Relaxed surfaces of CTiMnV (I4mm)

Miller indices refer to the conventional cell with roughly a = 3.0 Å, c = 10.6 Å. A slab's termination, or an adsorbate's site, needn't be the most stable one. Unless it was free, the lattice is the bulk crystal's, which may come from another functional.

A (110) slab (5 C, 5 Mn, 5 Ti and 5 V atoms, net moment 4.4 μB), relaxed in r2SCAN:
20
Lattice="4.3041 0 0 -2.152 5.1059 0 0 0 23.3081" pbc="T T F"
C 2.152 5.061 7.237
V 2.152 3.105 7.342
Mn 0 1.896 7.385
Ti 0 5.104 7.436
C 2.152 0.023 9.486
Mn 2.152 1.964 9.511
V 0 3.117 9.504
Ti 2.152 5.098 9.522
C 0 0.012 11.654
Ti 2.152 0.014 11.654
Mn 0 1.953 11.654
V 2.152 3.119 11.654
C 2.152 0.023 13.822
Mn 2.152 1.964 13.797
V 0 3.117 13.804
Ti 2.152 5.098 13.786
Mn 0 1.896 15.923
Ti 0 5.104 15.872
V 2.152 3.105 15.966
C 2.152 5.061 16.071

A (001) slab (3 C, 3 Mn, 3 Ti and 3 V atoms, net moment 1.3 μB), relaxed in r2SCAN with the first 4 atoms held:
12
Lattice="3.0434 0 0 0 3.0434 0 0 0 28.0866" pbc="T T F"
Mn 1.522 1.522 12.456
V 0 0 13.623
C 0 0 15.62
Ti 1.522 1.522 15.631
Mn 0 0 7.188
V 1.522 1.522 8.496
Ti 0 0 10.538
C 1.522 1.522 10.512
Mn 0 0 17.561
V 1.522 1.522 18.693
Ti 0 0 20.648
C 1.522 1.522 20.733

A (112) slab (6 C, 6 Mn, 6 Ti and 6 V atoms, net moment 4.7 μB), relaxed in r2SCAN with the first 10 atoms held:
24
Lattice="4.3041 0 0 0 5.5409 0 0 0 26.1454" pbc="T T F"
Mn 2.152 4.818 10.863
V 0 0.352 11.316
C 0 2.193 12.092
Ti 2.152 2.202 12.096
Mn 0 3.982 12.846
V 2.152 5.057 13.299
Ti 0 1.367 14.079
C 2.152 1.357 14.075
Mn 2.152 3.146 14.829
V 0 4.221 15.282
V 0 1.986 7.48
C 0 3.848 8.023
Ti 2.152 3.894 8.243
Mn 0 0.065 8.932
V 2.152 1.194 9.238
Ti 0 3.009 10.133
C 2.152 3.025 10.094
Ti 2.152 0.552 16.041
C 0 0.514 16.087
Mn 0 2.31 16.908
V 2.152 3.459 17.244
Ti 0 5.189 17.948
C 2.152 5.153 18.185
Mn 2.152 1.506 18.726

A (211) slab (8 C, 8 Mn, 8 Ti and 8 V atoms, net moment 6.3 μB), relaxed in r2SCAN with the first 13 atoms held:
32
Lattice="5.5409 0 0 -2.5075 6.3265 0 0 0 25.0838" pbc="T T F"
Mn -0.723 5.57 10.569
Ti 4.71 0.403 10.988
V 2.024 1.534 11.397
C 3.864 2.264 11.661
Mn 0.113 2.973 11.918
Ti 3.038 4.132 12.337
V 0.352 5.264 12.747
C 2.193 5.993 13.01
Mn 0.949 0.376 13.267
Ti 3.874 1.535 13.686
V 1.188 2.667 14.096
C 3.029 3.396 14.36
Mn -0.723 4.106 14.616
V 2.142 2.872 7.373
C 3.7 3.823 7.561
Mn 0.05 4.395 7.838
Ti 3.005 5.574 8.394
V 2.853 0.445 8.684
C 4.683 1.104 8.887
Mn 0.935 1.819 9.236
Ti 3.867 2.974 9.613
V 1.184 4.12 10.022
C 3.029 4.861 10.311
Ti 2.195 5.278 15.003
V 2.031 0.066 15.436
C 3.844 0.817 15.788
Mn 0.116 1.505 15.979
Ti 2.998 2.737 16.303
V 0.314 3.791 16.827
C 2.157 4.51 17.136
Mn -1.563 5.32 17.346
Ti 1.31 6.245 17.603
